Relaxed structures: Fddd TiGe2(111) on Pbcn W2C(111)

4 cells of TiGe2(111) on 2 of W2C(111), with [2-1-1] along [01-1]; the film is strained by +5.0% and −3.7% in the plane and −0.6% along its normal. The learned potential PET-MAD placed the film on the substrate, for up to three pairs of terminations. DFT then relaxed up to 6 Å on each side of the interface, with the rest of the substrate held and the rest of the film rigid, and the same atoms of each slab alone.

The strained slab of Fddd TiGe2(111) alone (48 Ge and 24 Ti atoms), relaxed in r2SCAN+rVV10:
72
Lattice="3.8497 6.9942 0 -10.1666 6.9942 0 0 0 24" pbc="T T F"
Ge -2.695 3.808 6.542
Ge 1.772 5.557 6.542
Ge -7.778 7.306 6.542
Ge -3.312 9.054 6.542
Ge -0.609 2.124 7.271
Ge -5.692 5.621 7.271
Ge -1.226 7.37 7.27
Ge -6.309 10.867 7.27
Ti -0.515 4.861 7.666
Ti -5.598 8.358 7.666
Ti -1.132 10.107 7.666
Ti -6.215 13.604 7.666
Ti -3.329 5.91 8.62
Ti 1.138 7.659 8.62
Ti -8.412 9.407 8.62
Ti -3.946 11.156 8.62
Ge -2.487 3.306 8.977
Ge 1.979 5.054 8.976
Ge -7.571 6.803 8.976
Ge -3.104 8.551 8.977
Ge -0.304 0.95 9.882
Ge -5.388 4.447 9.882
Ge -0.921 6.196 9.882
Ge -6.004 9.693 9.882
Ge -0.043 3.577 10.195
Ge -5.126 7.074 10.195
Ge -0.659 8.823 10.195
Ge -5.743 12.32 10.195
Ge -2.922 4.618 11.186
Ge 1.545 6.366 11.186
Ge -8.005 8.115 11.186
Ge -3.539 9.864 11.186
Ti -2.062 2.064 11.486
Ti -7.146 5.561 11.486
Ti -2.679 7.31 11.486
Ti -7.763 10.807 11.486
Ti -0.448 4.791 12.496
Ti -5.531 8.289 12.496
Ti -1.065 10.037 12.496
Ti -6.148 13.534 12.496
Ge 0.448 2.233 12.796
Ge -4.635 5.73 12.796
Ge -0.168 7.479 12.796
Ge -5.252 10.976 12.796
Ge -2.484 3.322 13.805
Ge 1.983 5.071 13.805
Ge -7.567 6.82 13.805
Ge -3.1 8.568 13.805
Ge -2.216 5.984 14.074
Ge 2.25 7.733 14.074
Ge -7.3 9.481 14.074
Ge -2.833 11.23 14.074
Ge -0.044 3.578 14.96
Ge -5.127 7.075 14.96
Ge -0.661 8.823 14.96
Ge -5.744 12.32 14.96
Ti -4.265 4.486 15.388
Ti 0.201 6.235 15.388
Ti -9.348 7.983 15.388
Ti -4.882 9.732 15.388
Ti -1.992 2.046 16.304
Ti -7.075 5.543 16.304
Ti -2.609 7.292 16.304
Ti -7.692 10.789 16.304
Ge -1.889 4.761 16.66
Ge 2.578 6.51 16.66
Ge -6.972 8.258 16.66
Ge -2.506 10.007 16.66
Ge 0.216 3.064 17.397
Ge -4.867 6.561 17.397
Ge -0.401 8.309 17.397
Ge -5.484 11.806 17.397

The interface (32 C, 48 Ge, 24 Ti and 64 W atoms), relaxed in r2SCAN+rVV10:
168
Lattice="3.8497 6.9942 0 -10.1666 6.9942 0 0 0 38.4" pbc="T T F"
W -8.003 8.68 7.646
W -0.995 8.68 7.646
C -3.38 2.968 8.194
C -4.993 6.231 8.176
C 2.015 6.231 8.176
W -5.21 8.332 8.157
W 1.798 8.332 8.157
C -6.539 9.962 8.194
W -2.968 6.448 8.377
W -6.126 13.442 8.377
W -7.012 6.199 8.753
W -0.004 6.199 8.753
W -4.874 4.277 8.947
W 2.134 4.277 8.947
C 0.04 4.157 8.98
C -3.119 11.151 8.98
W -2.01 4.066 9.32
C -8.521 7.653 9.252
C -1.513 7.653 9.252
W -5.168 11.061 9.32
W 0.145 2.177 9.54
W -3.013 9.171 9.54
W -7.033 8.806 10.201
W -0.024 8.806 10.201
W -4.852 6.933 10.396
W 2.156 6.933 10.396
W -8.98 6.616 10.975
W -1.972 6.616 10.975
W -6.769 4.709 11.183
W 0.239 4.709 11.183
C -0.252 1.104 11.386
C -1.85 4.551 11.38
C -3.411 8.098 11.386
C -5.009 11.545 11.38
W -3.942 4.438 11.591
W -7.1 11.433 11.591
W -1.672 2.534 11.952
W -4.831 9.528 11.952
C -5.35 5.897 12.184
C 1.658 5.897 12.184
C -6.924 9.413 12.204
C 0.084 9.413 12.204
W 1.146 2.286 12.396
W -2.012 9.28 12.396
W -6.806 7.349 12.656
W 0.202 7.349 12.656
W -3.893 7.032 13.187
W 3.115 7.032 13.187
W -1.733 5.177 13.424
W -4.891 12.171 13.424
W -5.845 4.865 13.929
W 1.184 4.871 13.921
W -3.617 2.948 14.22
W -6.777 9.966 14.216
C 1.304 2.805 14.414
C -7.277 6.321 14.416
C -0.267 6.309 14.418
C -1.86 9.794 14.409
W -0.782 2.684 14.637
W -3.955 9.691 14.64
W -8.7 7.785 14.992
W -1.689 7.778 14.963
C -0.615 0.663 15.225
C -2.209 4.135 15.221
C -3.774 7.653 15.221
C -5.381 11.132 15.237
W 1.146 7.539 15.411
W -5.868 7.557 15.409
W -3.667 5.58 15.698
W -6.825 12.597 15.716
W -0.738 5.287 16.19
W -3.906 12.267 16.177
W 1.426 3.518 16.402
W -1.727 10.447 16.405
W -2.649 3.092 16.989
W -5.803 10.103 17.064
W -3.628 8.174 17.216
W -0.511 1.207 17.285
C -4.119 4.513 17.496
C -5.69 8.079 17.535
C 1.288 8.063 17.512
C -7.262 11.571 17.53
W -7.782 7.935 17.606
W -0.764 7.954 17.626
W 1.382 6.024 17.921
W -5.564 6.058 17.885
C 0.958 2.405 18.072
C -7.649 5.949 18.155
C -0.641 5.906 18.239
C -2.234 9.366 18.174
W -2.673 5.76 18.384
W -5.801 12.802 18.475
W -0.465 3.825 18.701
W -3.527 10.902 18.668
W -4.643 3.449 19.18
W -7.98 10.506 19.192
Ge -5.65 10.227 19.796
Ge -0.94 1.496 19.963
Ge -1.639 7.452 20.109
Ge -6.045 5.375 20.294
Ge -2.506 3.989 20.48
Ge 1.07 5.7 20.541
Ge -8.564 7.691 20.52
Ge -3.772 9.171 20.948
Ti -3.888 6.456 21.012
Ti 0.458 8.347 21.211
Ti -4.644 11.996 21.347
Ti 0.748 3.154 21.405
Ge -7.249 11.671 22.135
Ti -1.166 5.58 22.202
Ti -6.339 9.19 22.162
Ti 3.232 7.359 22.277
Ti -1.873 10.756 22.284
Ge -6.679 6.56 22.442
Ge -1.575 2.891 22.63
Ge -2.015 8.127 22.616
Ge -3.661 5.286 23.366
Ge 0.829 7.041 23.451
Ge -8.729 8.771 23.486
Ge -4.305 10.542 23.49
Ge 0.56 4.435 23.811
Ge -4.577 7.913 23.776
Ge -0.062 9.657 23.774
Ge -5.203 13.138 23.781
Ge -6.106 5.153 24.689
Ge -6.76 10.402 24.668
Ge -1.063 1.635 24.807
Ge -1.683 6.851 24.797
Ti -1.92 4.18 25.071
Ti 2.565 5.939 25.094
Ti -6.995 7.678 25.093
Ti -2.523 9.428 25.083
Ti 0.942 3.197 26.07
Ti -4.142 6.694 26.07
Ti 0.325 8.443 26.07
Ti -4.758 11.94 26.07
Ge -4.421 4.007 26.369
Ge 0.045 5.756 26.369
Ge -9.504 7.504 26.369
Ge -5.038 9.253 26.369
Ge -1.489 2.918 27.379
Ge -6.572 6.415 27.379
Ge -2.106 8.163 27.379
Ge -7.189 11.661 27.379
Ge -2.373 5.502 27.648
Ge 2.093 7.25 27.648
Ge -7.456 8.999 27.648
Ge -2.99 10.747 27.648
Ge 0.538 4.411 28.534
Ge -4.546 7.908 28.534
Ge -0.079 9.657 28.534
Ge -5.162 13.154 28.534
Ti 0.293 1.754 28.962
Ti -4.791 5.251 28.962
Ti -0.324 7 28.962
Ti -5.408 10.497 28.962
Ti -1.981 4.194 29.878
Ti 2.486 5.943 29.878
Ti -7.064 7.691 29.878
Ti -2.597 9.44 29.878
Ge -2.084 1.479 30.234
Ge -7.167 4.976 30.234
Ge -2.701 6.725 30.234
Ge -7.784 10.222 30.234
Ge -4.188 3.177 30.971
Ge 0.278 4.925 30.971
Ge -9.272 6.674 30.971
Ge -4.805 8.422 30.971

The interface (32 C, 48 Ge, 24 Ti and 64 W atoms), relaxed in r2SCAN+rVV10:
168
Lattice="3.8497 6.9942 0 -10.1666 6.9942 0 0 0 38.4" pbc="T T F"
W -0.106 3.112 7.545
W -3.264 10.106 7.545
W -8.108 8.794 7.829
W -1.1 8.794 7.829
W -1.975 1.453 8.335
W -5.133 8.447 8.335
C -5.014 6.335 8.412
C 1.994 6.335 8.412
C -3.423 2.937 8.474
C -6.581 9.931 8.474
W -2.974 6.47 8.626
W -6.133 13.464 8.626
W -7.021 6.253 8.962
W -0.013 6.253 8.962
W -4.822 4.358 9.142
W 2.186 4.358 9.142
C 0.04 4.203 9.289
C -3.118 11.197 9.289
C -8.5 7.676 9.452
C -1.491 7.676 9.452
W -2.077 4.109 9.556
W -5.236 11.103 9.556
W 0.198 2.153 9.926
W -2.96 9.147 9.926
W -7.039 8.808 10.447
W -0.031 8.808 10.447
W -4.872 6.945 10.643
W 2.136 6.945 10.643
W -8.967 6.62 11.208
W -1.958 6.62 11.208
W -6.764 4.713 11.386
W 0.244 4.713 11.386
C -1.845 4.555 11.629
C -5.003 11.55 11.629
C -0.266 1.069 11.687
C -3.424 8.063 11.687
W -3.94 4.44 11.84
W -7.099 11.434 11.84
W -1.673 2.544 12.201
W -4.832 9.538 12.201
C -5.357 5.894 12.42
C 1.651 5.894 12.42
C -6.921 9.408 12.447
C 0.088 9.408 12.447
W 1.158 2.277 12.663
W -2 9.271 12.663
W -6.816 7.338 12.906
W 0.192 7.338 12.906
W -3.893 7.032 13.438
W 3.115 7.032 13.438
W -1.73 5.176 13.673
W -4.877 12.15 13.683
W 1.158 4.842 14.162
W -5.811 4.862 14.189
W -3.616 2.955 14.465
W -6.757 9.925 14.469
C 1.319 2.794 14.692
C -7.268 6.291 14.671
C -0.267 6.32 14.654
C -1.833 9.804 14.722
W -0.784 2.698 14.902
W -3.908 9.691 14.893
W -8.695 7.753 15.217
W -1.681 7.796 15.299
C -0.618 0.648 15.457
C -2.206 4.142 15.455
C -3.76 7.665 15.45
C -5.346 11.107 15.49
W -5.84 7.533 15.626
W 1.143 7.562 15.636
W -6.807 12.553 15.888
W -3.622 5.613 15.965
W -0.738 5.297 16.412
W -3.874 12.279 16.471
W 1.505 3.467 16.678
W -1.692 10.441 16.78
W -2.652 3.091 17.247
W -5.777 10.139 17.305
W -0.494 1.129 17.463
W -3.624 8.243 17.481
C -5.733 8.105 17.673
C -7.235 11.536 17.74
C -4.089 4.573 17.755
W -7.798 7.906 17.843
C 1.288 8.051 17.754
W -0.793 7.937 18.005
W 1.468 6.007 18.064
W -5.532 6.053 18.124
C 1.008 2.338 18.37
C -0.572 5.864 18.416
C -7.564 5.864 18.486
C -2.113 9.403 18.624
W -5.799 12.715 18.63
W -0.377 3.726 18.797
W -2.583 5.656 18.778
W -3.558 10.799 18.924
Ge -3.083 3.296 19.917
Ge -4.101 7.52 19.885
Ge 1.342 4.844 20.307
Ge -8.583 7.434 20.263
Ge -6.035 10.62 20.418
Ge -0.841 1.91 20.638
Ge -5.796 5.32 20.665
Ge -1.256 7.11 20.728
Ti -1.746 9.588 20.861
Ti 3.213 6.319 21.155
Ti -1.293 4.529 21.345
Ti -6.314 7.977 21.253
Ge -4.269 9.568 22.105
Ti -4.181 12.233 22.084
Ti 0.918 8.76 22.207
Ti 1.609 3.385 22.323
Ge -3.878 4.324 22.318
Ti -3.514 6.961 22.265
Ge 0.603 6.105 22.402
Ge -8.899 7.772 22.647
Ge -6.522 11.852 23.343
Ge -0.866 3.117 23.446
Ge -5.929 6.673 23.423
Ge -1.509 8.476 23.396
Ge 2.671 7.513 23.74
Ge -6.729 9.25 23.73
Ge -2.43 11.048 23.731
Ge -1.748 5.77 23.764
Ge -3.357 3.034 24.669
Ge 1.18 4.781 24.663
Ge -3.928 8.285 24.666
Ge -8.425 6.469 24.754
Ti 0.928 2.068 25.034
Ti -4.199 5.542 25.03
Ti 0.254 7.316 25.025
Ti -4.806 10.806 25.046
Ti -1.337 4.563 26.021
Ti 3.129 6.312 26.021
Ti -6.421 8.06 26.021
Ti -1.954 9.809 26.021
Ge -1.617 1.876 26.321
Ge -6.7 5.373 26.321
Ge -2.234 7.122 26.321
Ge -7.317 10.619 26.321
Ge -3.768 4.284 27.33
Ge 0.698 6.032 27.33
Ge -8.852 7.781 27.33
Ge -4.385 9.529 27.33
Ge 0.431 3.37 27.599
Ge -4.652 6.868 27.599
Ge -0.186 8.616 27.599
Ge -5.269 12.113 27.599
Ge -1.742 5.777 28.485
Ge 2.725 7.526 28.485
Ge -6.825 9.274 28.485
Ge -2.359 11.023 28.485
Ti -1.987 3.12 28.913
Ti 2.48 4.869 28.913
Ti -7.07 6.617 28.913
Ti -2.604 8.366 28.913
Ti 0.824 2.063 29.829
Ti -4.26 5.56 29.829
Ti 0.207 7.309 29.829
Ti -4.877 10.806 29.829
Ge 0.103 4.593 30.185
Ge -4.98 8.091 30.185
Ge -0.513 9.839 30.185
Ge -5.597 13.336 30.185
Ge -1.385 1.045 30.922
Ge -6.468 4.542 30.922
Ge -2.001 6.291 30.922
Ge -7.085 9.788 30.922
